Relaxed structures: R-3c Al2O3(01-12) on Fm-3m PbTe(111)

3 cells of Al2O3(01-12) on 4 of PbTe(111), with [2-1-10] along [10-1]; the film is strained by +3.9% and −3.1% in the plane and +0.1% along its normal. The learned potential PET-MAD placed the film on the substrate, for up to three pairs of terminations. DFT then relaxed up to 6 Å on each side of the interface, with the rest of the substrate held and the rest of the film rigid, and the same atoms of each slab alone.

The interface (60 Al, 90 O, 24 Pb and 24 Te atoms), relaxed in r2SCAN+rVV10:
198
Lattice="4.6017 0 0 0 15.9407 0 0 0 53.76" pbc="T T F"
Pb 0.011 0.081 7.032
Pb 0.011 8.051 7.032
Te 4.596 2.635 8.518
Te 2.307 6.653 8.502
Te 4.596 10.605 8.518
Te 2.307 14.623 8.502
Pb 2.301 1.402 10.271
Pb 2.301 9.373 10.271
Pb 0.008 5.352 10.598
Pb 0.008 13.322 10.598
Te 0 0 12.33
Te 2.301 3.985 12.33
Te 0 7.97 12.33
Te 2.301 11.956 12.33
Pb 0 2.657 14.208
Pb 2.301 6.642 14.208
Pb 0 10.627 14.208
Pb 2.301 14.612 14.208
Te 2.301 1.328 16.087
Te 0 5.314 16.087
Te 2.301 9.299 16.087
Te 0 13.284 16.087
Pb 0 0 17.966
Pb 2.301 3.985 17.966
Pb 0 7.97 17.966
Pb 2.301 11.956 17.966
Te 0 2.657 19.844
Te 2.301 6.642 19.844
Te 0 10.627 19.844
Te 2.301 14.612 19.844
Pb 2.301 1.328 21.723
Pb 0 5.314 21.723
Pb 2.301 9.299 21.723
Pb 0 13.284 21.723
Te 0.007 0.054 23.569
Te 2.241 3.969 23.624
Te 4.595 8.024 23.57
Te 2.36 11.939 23.624
Pb 2.186 6.583 25.239
Pb 2.416 14.553 25.239
Pb 4.43 2.537 25.766
Pb 0.172 10.507 25.767
Te 4.547 5.435 27.186
Te 0.055 13.405 27.186
Te 2.067 1.332 27.664
Te 2.534 9.302 27.665
Pb 1.978 4.059 28.732
Pb 2.623 12.029 28.733
O 0.424 3.359 30.686
O 4.177 11.329 30.686
O 4.195 0.705 30.758
O 4.213 6.021 30.756
O 0.406 8.675 30.758
O 0.387 13.991 30.756
Al 1.06 1.614 31.088
Al 3.577 4.329 31.123
Al 1.029 6.991 31.146
Al 3.54 9.584 31.088
Al 1.024 12.299 31.123
Al 3.571 14.962 31.146
O 2.046 0.064 31.686
O 2.567 2.731 31.677
O 2.041 5.39 31.707
O 2.554 8.035 31.685
O 2.034 10.7 31.677
O 2.559 13.36 31.706
Al 3.442 1.232 32.438
Al 3.427 6.537 32.443
Al 1.159 9.202 32.438
Al 1.174 14.507 32.443
Al 1.19 3.864 32.453
Al 3.41 11.834 32.453
O 0.447 2.03 32.851
O 4.181 4.648 32.869
O 0.423 7.331 32.887
O 4.153 10.001 32.851
O 0.42 12.618 32.869
O 4.178 15.302 32.887
O 2.738 1.133 34.158
O 1.874 3.784 34.166
O 2.738 6.443 34.163
O 1.862 9.104 34.157
O 2.726 11.754 34.167
O 1.863 14.413 34.163
Al 1.143 1.949 34.542
Al 3.464 4.605 34.545
Al 1.143 7.263 34.548
Al 3.457 9.919 34.542
Al 1.137 12.575 34.545
Al 3.457 15.233 34.548
O 0.273 0.434 35.256
O 4.332 3.087 35.253
O 0.273 5.744 35.256
O 4.327 8.404 35.256
O 0.269 11.058 35.252
O 4.328 13.714 35.256
Al 3.458 1.57 35.95
Al 1.143 4.227 35.951
Al 3.458 6.883 35.95
Al 1.143 9.54 35.951
Al 3.458 12.197 35.95
Al 1.143 14.854 35.951
O 1.859 2.388 36.308
O 2.741 5.044 36.308
O 1.859 7.702 36.308
O 2.741 10.357 36.308
O 1.859 13.015 36.308
O 2.741 15.671 36.308
O 4.16 1.492 37.655
O 0.44 4.149 37.655
O 4.16 6.806 37.655
O 0.44 9.463 37.655
O 4.16 12.119 37.655
O 0.44 14.776 37.655
Al 1.156 2.311 38.012
Al 3.444 4.968 38.012
Al 1.156 7.625 38.012
Al 3.444 10.282 38.012
Al 1.156 12.938 38.012
Al 3.444 15.596 38.012
O 2.029 0.795 38.719
O 2.572 3.451 38.719
O 2.029 6.108 38.719
O 2.572 8.765 38.719
O 2.029 11.422 38.719
O 2.572 14.079 38.719
Al 3.444 1.936 39.426
Al 1.157 4.593 39.425
Al 3.444 7.25 39.426
Al 1.157 9.906 39.425
Al 3.444 12.563 39.426
Al 1.157 15.22 39.425
O 4.16 0.097 39.783
O 0.44 2.753 39.783
O 4.16 5.411 39.783
O 0.44 8.066 39.783
O 4.16 10.724 39.783
O 0.44 13.38 39.783
O 2.741 1.859 41.13
O 1.859 4.515 41.13
O 2.741 7.172 41.13
O 1.859 9.829 41.13
O 2.741 12.486 41.13
O 1.859 15.142 41.13
Al 3.457 0.021 41.487
Al 1.143 2.678 41.487
Al 3.457 5.334 41.487
Al 1.143 7.991 41.487
Al 3.457 10.648 41.487
Al 1.143 13.305 41.487
O 0.272 1.161 42.194
O 4.33 3.817 42.194
O 0.272 6.474 42.194
O 4.33 9.131 42.194
O 0.272 11.788 42.194
O 4.33 14.445 42.194
Al 3.461 2.299 42.898
Al 1.14 4.955 42.899
Al 3.461 7.612 42.898
Al 1.14 10.269 42.899
Al 3.461 12.926 42.898
Al 1.14 15.582 42.899
O 2.731 0.464 43.281
O 1.87 3.12 43.281
O 2.731 5.777 43.281
O 1.87 8.433 43.281
O 2.731 11.091 43.281
O 1.87 13.747 43.281
O 4.176 2.238 44.566
O 0.424 4.894 44.566
O 4.176 7.552 44.566
O 0.424 10.208 44.566
O 4.176 12.865 44.566
O 0.424 15.521 44.566
Al 3.419 0.369 45.007
Al 1.181 3.026 45.007
Al 3.419 5.683 45.007
Al 1.181 8.339 45.007
Al 3.419 10.997 45.007
Al 1.181 13.653 45.007
O 2.044 1.525 45.773
O 2.556 4.182 45.775
O 2.044 6.839 45.773
O 2.556 9.496 45.775
O 2.044 12.152 45.773
O 2.556 14.81 45.775
Al 3.581 2.592 46.301
Al 1.02 5.248 46.301
Al 3.581 7.906 46.301
Al 1.02 10.562 46.301
Al 3.581 13.219 46.301
Al 1.02 15.875 46.301
O 4.2 0.899 46.711
O 0.4 3.556 46.71
O 4.2 6.213 46.711
O 0.4 8.87 46.71
O 4.2 11.526 46.711
O 0.4 14.183 46.71

The strained slab of R-3c Al2O3(01-12) alone (60 Al and 90 O atoms), relaxed in r2SCAN+rVV10:
150
Lattice="4.6017 0 0 0 15.9407 0 0 0 30.24" pbc="T T F"
O 4.2 0.705 7.136
O 0.401 3.362 7.136
O 4.201 6.018 7.136
O 0.401 8.675 7.136
O 4.2 11.332 7.136
O 0.401 13.988 7.136
Al 1.021 1.666 7.541
Al 3.58 4.323 7.541
Al 1.022 6.98 7.541
Al 3.58 9.637 7.541
Al 1.022 12.293 7.541
Al 3.579 14.95 7.541
O 2.045 0.078 8.075
O 2.556 2.734 8.075
O 2.044 5.391 8.075
O 2.557 8.048 8.075
O 2.045 10.705 8.075
O 2.557 13.361 8.075
Al 3.421 1.23 8.834
Al 1.179 3.887 8.834
Al 3.422 6.544 8.834
Al 1.18 9.2 8.834
Al 3.422 11.857 8.834
Al 1.179 14.514 8.834
O 0.425 2.017 9.276
O 4.176 4.675 9.276
O 0.426 7.331 9.275
O 4.176 9.988 9.276
O 0.426 12.645 9.275
O 4.176 15.302 9.276
O 2.732 1.137 10.556
O 1.869 3.794 10.556
O 2.733 6.451 10.556
O 1.869 9.108 10.556
O 2.732 11.765 10.556
O 1.869 14.422 10.556
Al 1.141 1.958 10.945
Al 3.46 4.614 10.945
Al 1.141 7.271 10.945
Al 3.46 9.928 10.945
Al 1.141 12.585 10.945
Al 3.46 15.241 10.945
O 0.272 0.441 11.655
O 4.329 3.098 11.655
O 0.272 5.754 11.655
O 4.329 8.411 11.655
O 0.272 11.068 11.655
O 4.329 13.724 11.655
Al 3.458 1.579 12.347
Al 1.143 4.236 12.347
Al 3.458 6.892 12.347
Al 1.143 9.549 12.347
Al 3.458 12.206 12.347
Al 1.143 14.863 12.347
O 1.859 2.397 12.704
O 2.741 5.053 12.704
O 1.859 7.711 12.704
O 2.741 10.366 12.704
O 1.859 13.024 12.704
O 2.741 15.68 12.704
O 4.16 1.501 14.051
O 0.44 4.159 14.051
O 4.16 6.815 14.051
O 0.44 9.472 14.051
O 4.16 12.128 14.051
O 0.44 14.786 14.051
Al 1.157 2.32 14.409
Al 3.445 4.977 14.409
Al 1.157 7.634 14.409
Al 3.445 10.291 14.409
Al 1.157 12.947 14.409
Al 3.445 15.605 14.409
O 2.029 0.804 15.115
O 2.573 3.461 15.115
O 2.029 6.117 15.115
O 2.573 8.774 15.115
O 2.029 11.431 15.115
O 2.573 14.088 15.115
Al 3.444 1.945 15.822
Al 1.157 4.602 15.822
Al 3.444 7.259 15.822
Al 1.157 9.915 15.822
Al 3.444 12.572 15.822
Al 1.157 15.229 15.822
O 4.16 0.106 16.179
O 0.44 2.762 16.179
O 4.16 5.42 16.179
O 0.44 8.076 16.179
O 4.16 10.734 16.179
O 0.44 13.389 16.179
O 2.741 1.868 17.526
O 1.86 4.524 17.526
O 2.741 7.181 17.526
O 1.86 9.838 17.526
O 2.741 12.495 17.526
O 1.86 15.151 17.526
Al 3.457 0.03 17.884
Al 1.144 2.687 17.884
Al 3.457 5.343 17.884
Al 1.144 8 17.884
Al 3.457 10.657 17.884
Al 1.144 13.314 17.884
O 0.272 1.17 18.59
O 4.33 3.827 18.59
O 0.272 6.483 18.59
O 4.33 9.14 18.59
O 0.272 11.797 18.59
O 4.33 14.454 18.59
Al 3.461 2.308 19.295
Al 1.14 4.964 19.295
Al 3.461 7.621 19.295
Al 1.14 10.278 19.295
Al 3.461 12.935 19.295
Al 1.14 15.591 19.295
O 2.731 0.473 19.677
O 1.871 3.129 19.677
O 2.731 5.786 19.677
O 1.871 8.442 19.677
O 2.731 11.1 19.677
O 1.871 13.756 19.677
O 4.176 2.247 20.962
O 0.424 4.903 20.962
O 4.176 7.561 20.962
O 0.424 10.217 20.962
O 4.176 12.874 20.962
O 0.424 15.53 20.962
Al 3.42 0.379 21.403
Al 1.181 3.035 21.403
Al 3.42 5.692 21.403
Al 1.181 8.348 21.403
Al 3.42 11.006 21.403
Al 1.181 13.662 21.403
O 2.044 1.534 22.169
O 2.556 4.192 22.171
O 2.044 6.848 22.169
O 2.556 9.505 22.171
O 2.044 12.162 22.169
O 2.556 14.819 22.171
Al 3.581 2.601 22.697
Al 1.02 5.257 22.697
Al 3.581 7.915 22.697
Al 1.02 10.571 22.697
Al 3.581 13.228 22.697
Al 1.02 15.885 22.697
O 4.2 0.908 23.107
O 0.4 3.565 23.106
O 4.2 6.222 23.107
O 0.4 8.879 23.106
O 4.2 11.535 23.107
O 0.4 14.192 23.106
